Relaxed structures from a DFT study of an adlayer of TiCp on Si-terminated TiSi(210) (axes b < c < a)

They can include metastable forms and reference structures, such as a clean host or a free molecule. Learned potentials proposed many of the starting structures, and made any amorphous part.

A slab (C40H40Si64Ti72, net moment 1.6 μB), relaxed in rev-vdW-DF2 with the first 72 atoms held:
216
Lattice="13.9654 0 0 -0.3216 13.9617 0 0 0 27.5" pbc="T T F"
Si 6.966 1.031 6
Si 13.211 1.752 6
Si 3.394 4.522 6
Si 9.639 5.242 6
Si -0.178 8.012 6
Si 6.067 8.733 6
Si 10.216 11.503 6
Si 2.496 12.223 6
Ti 4.547 0.161 6.142
Ti 8.825 2.804 6.142
Ti 0.975 3.652 6.142
Ti 5.253 6.295 6.142
Ti 11.369 7.142 6.142
Ti 1.682 9.785 6.142
Ti 7.797 10.633 6.142
Ti 12.075 13.275 6.142
Ti 1.365 0.478 6.636
Ti 5.644 3.121 6.636
Ti 11.759 3.969 6.636
Ti 2.072 6.612 6.636
Ti 8.187 7.459 6.636
Ti 12.466 10.102 6.636
Ti 4.616 10.95 6.636
Ti 8.894 13.593 6.636
Si 10.945 1.531 6.778
Si 3.225 2.251 6.778
Si 7.373 5.021 6.778
Si 13.618 5.742 6.778
Si 3.802 8.511 6.778
Si 10.047 9.232 6.778
Si 0.23 12.002 6.778
Si 6.475 12.723 6.778
Si 1.505 2.589 8.426
Si 7.75 3.309 8.426
Si 11.899 6.079 8.426
Si 4.179 6.8 8.426
Si 8.327 9.57 8.426
Si 0.607 10.29 8.426
Si 4.755 13.06 8.426
Si 11.001 13.781 8.426
Ti 6.936 0.871 8.568
Ti 13.052 1.719 8.568
Ti 3.365 4.362 8.568
Ti 9.48 5.209 8.568
Ti 13.758 7.852 8.568
Ti 5.908 8.7 8.568
Ti 10.186 11.343 8.568
Ti 2.336 12.19 8.568
Ti 3.755 1.188 9.062
Ti 9.87 2.036 9.062
Ti 0.183 4.679 9.062
Ti 6.298 5.526 9.062
Ti 10.577 8.169 9.062
Ti 2.727 9.017 9.062
Ti 7.005 11.66 9.062
Ti 13.12 12.507 9.062
Si 1.336 0.318 9.204
Si 5.484 3.088 9.204
Si 11.73 3.809 9.204
Si 1.913 6.579 9.204
Si 8.158 7.299 9.204
Si 12.306 10.069 9.204
Si 4.586 10.79 9.204
Si 8.735 13.559 9.204
Si 13.582 0.656 10.852
Si 5.862 1.377 10.852
Si 10.01 4.146 10.852
Si 2.29 4.867 10.852
Si 6.438 7.637 10.852
Si 12.683 8.357 10.852
Si 2.866 11.127 10.852
Si 9.112 11.848 10.852
Ti 1.482 2.425 11
Ti 7.59 3.278 10.969
Ti 11.833 5.924 11.034
Ti 4.027 6.756 10.992
Ti 8.304 9.407 10.999
Ti 0.449 10.258 10.991
Ti 4.697 12.903 11.048
Ti 10.844 13.713 11.041
Ti 7.977 0.112 11.533
Ti 12.266 2.742 11.511
Ti 4.415 3.597 11.509
Ti 8.714 6.252 11.524
Ti 0.846 7.087 11.518
Ti 5.131 9.734 11.534
Ti 11.251 10.594 11.512
Ti 1.566 13.231 11.536
Si 9.853 1.871 11.612
Si 0.013 4.667 11.619
Si 6.284 5.379 11.617
Si 2.729 8.851 11.616
Si 6.85 11.642 11.623
Si 3.612 1.157 11.657
Si 10.44 8.144 11.657
Si 13.108 12.365 11.662
Si 8.109 2.192 13.207
Si 0.371 2.961 13.225
Si 4.552 5.691 13.242
Si 1.01 9.156 13.213
Si 7.194 9.924 13.264
Ti 13.596 0.532 13.374
Ti 5.702 1.406 13.376
Ti 9.979 3.973 13.393
Ti 2.11 4.851 13.405
Si 10.817 6.475 13.442
Ti 6.405 7.481 13.401
Ti 12.571 8.358 13.362
Ti 2.849 10.966 13.352
Ti 8.941 11.846 13.404
Si 11.432 12.695 13.424
Si 3.644 13.467 13.47
Ti 10.31 0.773 13.877
Ti 2.461 1.744 13.87
Ti 6.826 4.3 13.868
Ti 12.905 5.098 13.899
Ti 3.272 7.76 13.902
Ti 9.328 8.736 13.9
Ti -0.225 11.24 13.903
Ti 5.759 12.129 13.874
Si 11.246 10.423 14.145
Si 12.109 2.641 14.184
Si 4.335 3.486 14.192
Si 8.553 6.231 14.168
Si 0.769 6.989 14.246
Si 4.997 9.707 14.236
Si 1.393 13.201 14.218
Si 7.891 0.015 14.267
Ti 8.408 2.627 15.614
Ti 1.365 9.423 15.628
Ti 0.342 2.993 15.68
H 6.708 5.127 15.726
Ti 4.743 5.687 15.702
Ti 7.698 10.396 15.67
H 10.427 1.419 15.844
H 13.594 4.995 15.835
Ti 10.334 5.237 15.82
H 3.185 8.342 15.839
Ti 3.151 12.036 15.825
Ti 10.313 12.21 15.821
H 3.025 1.389 15.903
H 10.079 8.441 15.867
H 13.354 11.775 15.936
H 6.325 12.352 15.897
H 12.833 0.301 16.119
H 5.212 0.608 16.228
C 7.073 4.172 16.272
H 12.572 7.331 16.272
C 9.238 9.011 16.337
C 10.627 0.442 16.38
C 2.165 1.867 16.422
C 12.559 5.106 16.351
C 3.626 7.463 16.407
C -0.035 10.92 16.365
C 5.338 12.396 16.44
H 5.434 2.649 16.551
H 12.374 9.328 16.6
C 12.185 6.438 16.749
H 7.686 7.433 16.68
H 5.662 8.32 16.654
C 4.693 13.637 16.747
C 11.633 13.95 16.672
H 0.785 0.14 16.756
C 6.407 3.024 16.848
H 2.958 3.901 16.811
H 1.952 6.039 16.866
C 13.348 9.714 16.888
C 1.05 1.166 16.989
C 2.217 3.15 17.049
C 8.373 4.324 16.968
C 4.935 7.588 16.981
C 8.087 8.406 16.951
C 9.442 10.322 16.974
C 1.265 11.1 17.017
C 2.965 6.376 17.073
H 10.505 10.677 17.116
H 11.9 3.112 17.213
H 8.763 5.363 17.153
H 1.624 12.148 17.197
C 11.871 4.2 17.251
C 9.428 13.795 17.348
H 5.103 10.363 17.395
C 4.833 11.415 17.365
H 8.349 13.93 17.396
C 11.565 13.016 17.728
C 7.269 2.446 17.8
C 11.235 6.352 17.786
C 0.296 9.125 17.784
C 3.759 13.409 17.777
C 0.391 2.035 17.887
C 8.446 3.215 17.9
C 1.113 3.266 17.92
C 5.108 6.539 17.91
C 7.558 9.311 17.889
C 1.436 9.957 17.891
C 8.36 10.471 17.925
C 3.895 5.796 17.971
C 11.089 4.976 18.128
H 3.405 0.185 18.205
C 3.879 12.044 18.179
H 12.396 12.457 18.155
C 10.209 12.965 18.17
H 7.071 1.516 18.331
H 10.719 7.189 18.254
H 0.175 8.154 18.262
H 13.452 1.803 18.446
H 9.288 2.96 18.539
H 0.835 4.149 18.495
H 6.017 6.31 18.466
H 6.65 9.164 18.47
H 2.32 9.722 18.48
H 8.143 11.342 18.535
H 3.727 4.923 18.599
H 10.438 4.599 18.911
H 3.292 11.571 18.962
H 9.852 12.341 18.984

A slab (C40H40Si64Ti72, net moment 3.4 μB), relaxed in rev-vdW-DF2 with the first 72 atoms held:
216
Lattice="13.9654 0 0 -0.3216 13.9617 0 0 0 27.5" pbc="T T F"
Si 6.966 1.031 6
Si 13.211 1.752 6
Si 3.394 4.522 6
Si 9.639 5.242 6
Si -0.178 8.012 6
Si 6.067 8.733 6
Si 10.216 11.503 6
Si 2.496 12.223 6
Ti 4.547 0.161 6.142
Ti 8.825 2.804 6.142
Ti 0.975 3.652 6.142
Ti 5.253 6.295 6.142
Ti 11.369 7.142 6.142
Ti 1.682 9.785 6.142
Ti 7.797 10.633 6.142
Ti 12.075 13.275 6.142
Ti 1.365 0.478 6.636
Ti 5.644 3.121 6.636
Ti 11.759 3.969 6.636
Ti 2.072 6.612 6.636
Ti 8.187 7.459 6.636
Ti 12.466 10.102 6.636
Ti 4.616 10.95 6.636
Ti 8.894 13.593 6.636
Si 10.945 1.531 6.778
Si 3.225 2.251 6.778
Si 7.373 5.021 6.778
Si 13.618 5.742 6.778
Si 3.802 8.511 6.778
Si 10.047 9.232 6.778
Si 0.23 12.002 6.778
Si 6.475 12.723 6.778
Si 1.505 2.589 8.426
Si 7.75 3.309 8.426
Si 11.899 6.079 8.426
Si 4.179 6.8 8.426
Si 8.327 9.57 8.426
Si 0.607 10.29 8.426
Si 4.755 13.06 8.426
Si 11.001 13.781 8.426
Ti 6.936 0.871 8.568
Ti 13.052 1.719 8.568
Ti 3.365 4.362 8.568
Ti 9.48 5.209 8.568
Ti 13.758 7.852 8.568
Ti 5.908 8.7 8.568
Ti 10.186 11.343 8.568
Ti 2.336 12.19 8.568
Ti 3.755 1.188 9.062
Ti 9.87 2.036 9.062
Ti 0.183 4.679 9.062
Ti 6.298 5.526 9.062
Ti 10.577 8.169 9.062
Ti 2.727 9.017 9.062
Ti 7.005 11.66 9.062
Ti 13.12 12.507 9.062
Si 1.336 0.318 9.204
Si 5.484 3.088 9.204
Si 11.73 3.809 9.204
Si 1.913 6.579 9.204
Si 8.158 7.299 9.204
Si 12.306 10.069 9.204
Si 4.586 10.79 9.204
Si 8.735 13.559 9.204
Si 13.582 0.656 10.852
Si 5.862 1.377 10.852
Si 10.01 4.146 10.852
Si 2.29 4.867 10.852
Si 6.438 7.637 10.852
Si 12.683 8.357 10.852
Si 2.866 11.127 10.852
Si 9.112 11.848 10.852
Ti 1.48 2.421 11.004
Ti 7.583 3.28 11.005
Ti 11.837 5.922 11.048
Ti 4.023 6.735 11.048
Ti 8.302 9.401 11.004
Ti 0.439 10.261 11.005
Ti 4.694 12.903 11.048
Ti 10.845 13.716 11.048
Ti 7.981 0.11 11.53
Ti 12.266 2.745 11.529
Ti 4.413 3.617 11.501
Ti 8.71 6.24 11.504
Ti 0.837 7.091 11.53
Ti 5.123 9.726 11.529
Ti 11.235 10.597 11.501
Ti 1.567 13.221 11.504
Si 9.849 1.875 11.596
Si 0.023 4.654 11.595
Si 2.705 8.856 11.596
Si 6.845 11.635 11.595
Si 3.624 1.137 11.657
Si 6.25 5.395 11.658
Si 10.446 8.118 11.657
Si 13.072 12.376 11.658
Si 8.146 2.206 13.269
Si 0.394 2.96 13.266
Ti 9.998 3.968 13.342
Ti 2.112 4.853 13.345
Si 1.003 9.187 13.269
Si 7.216 9.941 13.266
Ti 2.855 10.949 13.342
Ti 8.934 11.834 13.345
Ti 13.62 0.513 13.391
Ti 5.717 1.411 13.391
Ti 6.477 7.494 13.391
Ti 12.539 8.392 13.391
Si 4.586 5.753 13.564
Si 10.84 6.463 13.563
Si 11.408 12.734 13.564
Si 3.697 13.444 13.563
Ti 10.388 0.898 13.843
Ti 2.483 1.714 13.846
Ti 6.853 4.267 13.847
Ti 12.996 5.17 13.841
Ti 3.245 7.878 13.843
Ti 9.305 8.695 13.846
Ti 13.675 11.248 13.847
Ti 5.852 12.151 13.841
Si 4.291 3.483 14.119
Si 8.579 6.116 14.126
Si 11.113 10.464 14.119
Si 1.436 13.097 14.126
Si 7.935 0.033 14.281
Si 12.193 2.7 14.277
Si 0.791 7.014 14.281
Si 5.049 9.68 14.277
H 2.904 1.158 15.744
H 6.272 4.658 15.744
H 9.725 8.138 15.744
H 13.094 11.639 15.744
Ti 8.396 2.301 15.759
Ti 0.491 3.218 15.753
Ti 11.135 4.509 15.772
Ti 2.639 6.015 15.775
Ti 1.253 9.282 15.759
Ti 7.313 10.198 15.753
Ti 3.991 11.49 15.772
Ti 9.461 12.996 15.775
H 5.92 0.074 16.3
H 0.423 0.174 16.276
H 12.273 0.735 16.295
C 2.077 1.702 16.272
H 5.35 2.152 16.257
C 6.834 3.844 16.272
H 12.741 7.055 16.3
H 7.245 7.155 16.276
H 5.13 7.715 16.295
C 8.898 8.682 16.272
H 12.171 9.134 16.257
C 13.656 10.825 16.272
C 0.847 1.083 16.697
C 6.244 2.596 16.686
C 7.669 8.063 16.697
C 13.066 9.577 16.686
C 11.471 0.271 16.858
C 12.308 6.237 16.863
C 4.328 7.252 16.858
C 5.165 13.217 16.863
H 10.107 2.004 17.052
H 0.124 4.932 17.051
H 2.963 8.985 17.052
H 6.946 11.913 17.051
C 10.228 0.905 17.164
C 2.329 2.797 17.166
H 3.234 3.396 17.161
C 7.915 4.12 17.176
H 8.49 5.04 17.18
C 12.989 5.018 17.167
C 3.085 7.886 17.164
C 9.151 9.778 17.166
H 10.056 10.376 17.161
C 0.772 11.101 17.176
H 1.346 12.021 17.18
C 5.845 11.999 17.167
H 5.137 5.24 17.427
H 10.265 6.966 17.429
H 11.959 12.221 17.427
C 11.147 12.943 17.45
H 3.122 13.947 17.429
C 4.325 5.962 17.45
C 11.018 6.182 17.451
C 3.874 13.163 17.451
C 0.334 1.828 17.776
C 6.994 2.097 17.769
C 7.156 8.808 17.776
C -0.15 9.078 17.769
C 12.107 4.225 17.969
C 2.33 6.977 17.974
C 4.964 11.206 17.969
C 9.152 13.958 17.974
C 1.24 2.877 18.067
C 8.016 3.029 18.073
C 10.9 4.938 18.133
C 3.09 5.8 18.138
C 8.062 9.858 18.067
C 0.872 10.01 18.073
C 3.757 11.919 18.133
C 9.912 12.78 18.138
H 6.789 1.164 18.287
H 13.376 1.602 18.302
H 13.611 8.145 18.287
H 6.233 8.582 18.302
H 8.49 0.165 18.396
H 12.312 3.247 18.387
H 1.347 7.146 18.396
H 5.168 10.228 18.388
H 10.053 4.616 18.728
H 2.803 4.94 18.734
H 2.909 11.597 18.728
H 9.625 11.921 18.734
H 1.098 3.626 18.843
H 7.92 10.607 18.843
H 8.761 2.902 18.855
H 1.618 9.883 18.855

A slab (C45H45Si64Ti73), relaxed in rev-vdW-DF2 with the first 72 atoms held:
227
Lattice="13.9654 0 0 -0.3216 13.9617 0 0 0 27.5" pbc="T T F"
Si 6.966 1.031 6
Si 13.211 1.752 6
Si 3.394 4.522 6
Si 9.639 5.242 6
Si -0.178 8.012 6
Si 6.067 8.733 6
Si 10.216 11.503 6
Si 2.496 12.223 6
Ti 4.547 0.161 6.142
Ti 8.825 2.804 6.142
Ti 0.975 3.652 6.142
Ti 5.253 6.295 6.142
Ti 11.369 7.142 6.142
Ti 1.682 9.785 6.142
Ti 7.797 10.633 6.142
Ti 12.075 13.275 6.142
Ti 1.365 0.478 6.636
Ti 5.644 3.121 6.636
Ti 11.759 3.969 6.636
Ti 2.072 6.612 6.636
Ti 8.187 7.459 6.636
Ti 12.466 10.102 6.636
Ti 4.616 10.95 6.636
Ti 8.894 13.593 6.636
Si 10.945 1.531 6.778
Si 3.225 2.251 6.778
Si 7.373 5.021 6.778
Si 13.618 5.742 6.778
Si 3.802 8.511 6.778
Si 10.047 9.232 6.778
Si 0.23 12.002 6.778
Si 6.475 12.723 6.778
Si 1.505 2.589 8.426
Si 7.75 3.309 8.426
Si 11.899 6.079 8.426
Si 4.179 6.8 8.426
Si 8.327 9.57 8.426
Si 0.607 10.29 8.426
Si 4.755 13.06 8.426
Si 11.001 13.781 8.426
Ti 6.936 0.871 8.568
Ti 13.052 1.719 8.568
Ti 3.365 4.362 8.568
Ti 9.48 5.209 8.568
Ti 13.758 7.852 8.568
Ti 5.908 8.7 8.568
Ti 10.186 11.343 8.568
Ti 2.336 12.19 8.568
Ti 3.755 1.188 9.062
Ti 9.87 2.036 9.062
Ti 0.183 4.679 9.062
Ti 6.298 5.526 9.062
Ti 10.577 8.169 9.062
Ti 2.727 9.017 9.062
Ti 7.005 11.66 9.062
Ti 13.12 12.507 9.062
Si 1.336 0.318 9.204
Si 5.484 3.088 9.204
Si 11.73 3.809 9.204
Si 1.913 6.579 9.204
Si 8.158 7.299 9.204
Si 12.306 10.069 9.204
Si 4.586 10.79 9.204
Si 8.735 13.559 9.204
Si 13.582 0.656 10.852
Si 5.862 1.377 10.852
Si 10.01 4.146 10.852
Si 2.29 4.867 10.852
Si 6.438 7.637 10.852
Si 12.683 8.357 10.852
Si 2.866 11.127 10.852
Si 9.112 11.848 10.852
Ti 1.485 2.425 10.998
Ti 7.588 3.292 10.977
Ti 11.852 5.921 11.05
Ti 4.018 6.748 11.042
Ti 8.3 9.404 11.034
Ti 0.441 10.261 11.004
Ti 4.705 12.902 11.033
Ti 10.844 13.71 11.024
Ti 1.567 13.23 11.442
Ti 7.982 0.102 11.509
Ti 12.282 2.755 11.503
Ti 4.422 3.613 11.461
Ti 8.709 6.239 11.46
Ti 5.116 9.739 11.528
Ti 11.229 10.575 11.505
Si 3.626 1.147 11.632
Si 9.86 1.88 11.572
Si 0.037 4.648 11.631
Si 6.253 5.392 11.645
Ti 0.832 7.072 11.559
Si 2.694 8.859 11.616
Si 6.845 11.642 11.649
Si 13.067 12.355 11.641
Si 10.449 8.111 11.683
Si 8.167 2.212 13.197
Ti 13.527 0.535 13.302
Si 0.412 2.951 13.287
Si 1.005 9.196 13.272
Si 7.183 9.958 13.316
Ti 5.739 1.351 13.427
Ti 10.03 3.992 13.351
Ti 2.142 4.879 13.405
Ti 6.455 7.502 13.376
Ti 12.547 8.378 13.445
Ti 2.834 10.976 13.377
Ti 8.964 11.816 13.405
Si 3.642 13.453 13.412
Si 4.633 5.696 13.494
Si 11.426 12.648 13.498
Si 10.838 6.474 13.561
Ti 10.369 0.814 13.771
Ti 6.894 4.257 13.835
Ti 3.2 7.768 13.839
Ti 2.544 1.725 13.856
Ti 12.995 5.111 13.925
Ti 9.277 8.705 13.883
Ti 13.651 11.231 13.86
Si 8.557 6.149 14.036
Ti 5.792 12.174 13.97
Si 1.325 13.215 13.964
Si 4.4 3.421 14.056
Si 12.119 2.624 14.186
Si 4.943 9.594 14.227
Si 11.178 10.388 14.182
Si 7.627 13.956 14.159
Si 0.73 6.997 14.286
H 2.753 11.537 15.485
Ti 8.421 2.137 15.635
H 2.37 2.719 15.69
H 12.287 5.548 15.704
H 5.437 11.138 15.721
H -0.073 12.085 15.738
Ti 0.268 3.134 15.806
H 6.59 4.709 15.833
Ti 1.14 9.187 15.771
Ti 7.139 10.152 15.802
H 0.279 0.759 15.904
H 9.361 7.999 15.886
H 12.08 13.586 15.908
H 6.805 7.113 16.049
Ti 2.87 13.698 15.976
Ti 9.059 13.272 16.121
H 4.622 4.713 16.221
C 12.961 4.738 16.242
C 0.547 11.266 16.187
Ti 6.543 0.253 16.282
C 2.316 1.734 16.293
C 7.18 3.87 16.275
Ti 1.95 6.141 16.343
H 4.669 7.416 16.276
C 2.011 11.288 16.282
C 5.822 12.127 16.285
C 8.531 8.502 16.423
C 1.161 0.877 16.55
H 11.252 3.335 16.591
C 7.213 7.963 16.594
H 5.567 2.357 16.682
Ti 13.271 6.978 16.724
C 11.35 13.483 16.705
H 9.092 4.939 16.757
H 8.053 11.729 16.754
C 6.591 2.688 16.881
C 12.266 3.62 16.858
C 8.43 4.099 16.948
C 4.096 5.347 16.925
H 10.291 6.661 16.885
H 11.216 11.275 16.929
C 0.271 4.987 16.997
C 4.12 6.766 16.955
H 1.008 7.667 16.971
C 7.12 12.383 16.99
H 11.321 9.16 17.069
C 4.781 12.727 17.144
H 11.134 1.631 17.164
H 3.746 12.334 17.205
C 10.98 0.581 17.349
C 0.092 10.562 17.349
C 10.895 12.259 17.257
C 3.218 1.507 17.409
C 8.698 9.52 17.411
C 2.388 10.454 17.386
H 4.101 2.089 17.644
C 11.077 6.992 17.556
C 6.567 8.695 17.62
H 9.598 10.091 17.581
H 13.02 10.5 17.644
C 1.41 0.113 17.71
C 11.602 8.308 17.678
H 3.411 10.203 17.66
C 7.511 2.18 17.849
C 8.651 3.046 17.849
C 13.063 3.157 17.928
C 3.229 4.897 17.947
C 0.253 3.951 18.015
C 3.291 7.183 18.03
H 5.554 8.541 17.976
C 7.488 9.636 18.134
C 1.216 10.066 18.055
H 0.44 13.291 18.098
C 2.656 0.503 18.239
H 2.999 3.862 18.169
C 10.122 0.011 18.322
H 3.092 8.206 18.324
C 9.947 12.565 18.268
C 6.774 12.894 18.302
C 5.41 13.135 18.37
H 12.857 2.278 18.54
H 9.535 2.918 18.472
C 11.784 6.157 18.453
H 7.316 1.416 18.595
H 11.621 5.096 18.595
C 2.728 6.035 18.63
H 1.05 3.761 18.731
C 12.626 8.268 18.655
H 1.19 9.438 18.943
H 7.28 10.348 18.93
H 9.424 11.846 18.894
H 9.478 0.565 18.998
H 13.184 9.107 19.042
H 3.102 0.089 19.14
C 12.759 6.936 19.113
H 7.488 13.169 19.071
H 4.908 13.62 19.206
H 2.016 6.031 19.453
H 13.472 6.577 19.852

A slab (C45H45Si64Ti73), relaxed in rev-vdW-DF2 with the first 72 atoms held:
227
Lattice="13.9654 0 0 -0.3216 13.9617 0 0 0 27.5" pbc="T T F"
Si 6.966 1.031 6
Si 13.211 1.752 6
Si 3.394 4.522 6
Si 9.639 5.242 6
Si -0.178 8.012 6
Si 6.067 8.733 6
Si 10.216 11.503 6
Si 2.496 12.223 6
Ti 4.547 0.161 6.142
Ti 8.825 2.804 6.142
Ti 0.975 3.652 6.142
Ti 5.253 6.295 6.142
Ti 11.369 7.142 6.142
Ti 1.682 9.785 6.142
Ti 7.797 10.633 6.142
Ti 12.075 13.275 6.142
Ti 1.365 0.478 6.636
Ti 5.644 3.121 6.636
Ti 11.759 3.969 6.636
Ti 2.072 6.612 6.636
Ti 8.187 7.459 6.636
Ti 12.466 10.102 6.636
Ti 4.616 10.95 6.636
Ti 8.894 13.593 6.636
Si 10.945 1.531 6.778
Si 3.225 2.251 6.778
Si 7.373 5.021 6.778
Si 13.618 5.742 6.778
Si 3.802 8.511 6.778
Si 10.047 9.232 6.778
Si 0.23 12.002 6.778
Si 6.475 12.723 6.778
Si 1.505 2.589 8.426
Si 7.75 3.309 8.426
Si 11.899 6.079 8.426
Si 4.179 6.8 8.426
Si 8.327 9.57 8.426
Si 0.607 10.29 8.426
Si 4.755 13.06 8.426
Si 11.001 13.781 8.426
Ti 6.936 0.871 8.568
Ti 13.052 1.719 8.568
Ti 3.365 4.362 8.568
Ti 9.48 5.209 8.568
Ti 13.758 7.852 8.568
Ti 5.908 8.7 8.568
Ti 10.186 11.343 8.568
Ti 2.336 12.19 8.568
Ti 3.755 1.188 9.062
Ti 9.87 2.036 9.062
Ti 0.183 4.679 9.062
Ti 6.298 5.526 9.062
Ti 10.577 8.169 9.062
Ti 2.727 9.017 9.062
Ti 7.005 11.66 9.062
Ti 13.12 12.507 9.062
Si 1.336 0.318 9.204
Si 5.484 3.088 9.204
Si 11.73 3.809 9.204
Si 1.913 6.579 9.204
Si 8.158 7.299 9.204
Si 12.306 10.069 9.204
Si 4.586 10.79 9.204
Si 8.735 13.559 9.204
Si 13.582 0.656 10.852
Si 5.862 1.377 10.852
Si 10.01 4.146 10.852
Si 2.29 4.867 10.852
Si 6.438 7.637 10.852
Si 12.683 8.357 10.852
Si 2.866 11.127 10.852
Si 9.112 11.848 10.852
Ti 1.482 2.421 11.013
Ti 7.596 3.28 10.999
Ti 11.86 5.919 11.041
Ti 4.021 6.747 11.037
Ti 8.291 9.411 11.026
Ti 0.438 10.269 11.01
Ti 4.698 12.905 11.043
Ti 10.838 13.729 11.013
Ti 7.987 0.115 11.514
Ti 12.276 2.748 11.51
Ti 4.418 3.607 11.472
Ti 8.705 6.236 11.466
Ti 5.124 9.74 11.53
Ti 11.226 10.57 11.477
Ti 1.554 13.227 11.45
Si 9.858 1.88 11.609
Si 0.041 4.64 11.629
Si 6.255 5.384 11.649
Ti 0.841 7.072 11.559
Si 2.701 8.864 11.617
Si 13.055 12.362 11.615
Si 3.609 1.145 11.662
Si 10.444 8.107 11.659
Si 6.84 11.655 11.663
Ti 13.507 0.539 13.314
Ti 5.767 1.421 13.284
Si 8.206 2.244 13.286
Si 0.396 2.956 13.32
Ti 10.024 4.011 13.349
Si 1.008 9.182 13.273
Si 7.196 9.951 13.309
Ti 2.148 4.867 13.407
Ti 6.464 7.493 13.36
Ti 12.554 8.37 13.428
Ti 2.81 10.957 13.446
Ti 8.923 11.845 13.423
Si 11.415 12.631 13.414
Si 4.629 5.684 13.49
Si 10.813 6.482 13.521
Si 3.671 13.494 13.492
Ti 10.361 0.755 13.839
Ti 3.238 7.781 13.83
Ti 9.278 8.688 13.842
Ti 13.627 11.223 13.783
Ti 6.864 4.25 13.865
Ti 12.98 5.161 13.89
Ti 2.521 1.699 13.966
Si 8.536 6.143 14.049
Si 1.296 13.198 13.956
Si 7.862 0.054 14.146
Si 4.38 3.401 14.076
Si 11.164 10.388 14.116
Ti 5.81 12.151 14.055
Si 12.076 2.666 14.169
Si 0.792 7 14.284
Si 5.016 9.588 14.254
H 2.863 11.714 15.285
H 11.572 0.326 15.459
H 4.512 11.65 15.513
H 12.3 5.775 15.621
H 2.082 2.794 15.735
Ti 8.244 2.154 15.824
H 6.327 4.649 15.802
H 9.366 7.861 15.827
Ti 1.228 9.242 15.773
Ti 7.356 10.224 15.816
Ti 5.86 0.604 15.875
H 13.816 0.946 15.912
Ti 0.049 3.233 15.855
C 2.355 11.065 16.037
H 4.97 6.62 16.104
H 11.039 8.516 16.103
C 5.023 12.449 16.084
C 12.854 4.939 16.238
H 0.288 12.069 16.163
C 7.004 3.902 16.288
H 6.863 7.23 16.328
Ti 8.353 13.118 16.283
Ti 2.2 13.728 16.3
C 10.541 13.948 16.253
C 1.94 1.826 16.361
Ti 1.983 6.083 16.371
C 8.693 8.515 16.414
H 11.015 3.68 16.529
H 4.239 4.05 16.499
H 11.159 11.814 16.481
C 0.679 1.096 16.629
Ti 13.447 7.13 16.586
C 1.067 11.443 16.62
H 8.833 5.137 16.709
C 6.332 12.01 16.655
C 7.378 8.076 16.773
C 12.025 3.922 16.852
C 4.306 6.25 16.881
H 4.032 9.835 16.866
C 10.637 12.678 16.888
H 10.101 1.948 16.983
H 5.419 2.418 16.96
C 6.49 2.707 16.971
C 8.221 4.275 16.962
C 0.175 5.071 17.023
H 1.196 7.682 16.977
C 11.552 8.238 17.012
C 3.023 10.22 16.985
C 10.09 0.85 17.093
C 3.918 4.901 17.088
C 4.239 13.233 17.056
H 12.816 10.029 17.226
H 6.144 10.987 17.156
C 9.051 9.584 17.298
H 9.993 10.114 17.31
C 2.733 1.608 17.562
H 10.715 6.242 17.589
C 12.598 9.022 17.557
H 3.296 12.818 17.579
C 6.533 13.131 17.637
H 3.692 2.068 17.769
C 3.637 7.039 17.843
C 11.422 7.049 17.768
C 6.919 8.896 17.821
C 0.8 0.401 17.861
C 12.731 3.401 17.948
H 3.723 8.111 17.939
C 0.992 10.796 17.888
C 5.252 13.728 17.945
C 8.444 3.369 18.015
C 7.396 2.428 18.053
C 0.002 4.067 18.059
C 7.954 9.822 18.145
C 2.164 10.056 18.094
C 9.96 12.766 18.131
C 3.011 4.864 18.17
C 9.766 0.113 18.27
H 5.95 8.824 18.311
H -0.266 13.68 18.268
C 2.043 0.727 18.437
H 7.286 13.086 18.431
H 12.41 2.56 18.564
H 2.57 3.966 18.579
C 2.818 6.192 18.631
H 0.161 10.865 18.584
H 9.317 3.371 18.669
C 13.145 8.282 18.653
H 5.38 0.394 18.816
H 7.299 1.619 18.768
H 0.74 3.804 18.811
C 12.424 7.071 18.772
H 7.884 10.604 18.899
H 9.857 11.961 18.857
H 2.364 9.44 18.97
H 9.187 0.484 19.112
H 0.023 8.571 19.275
H 2.422 0.341 19.382
H 2.154 6.503 19.435
H 12.639 6.268 19.473
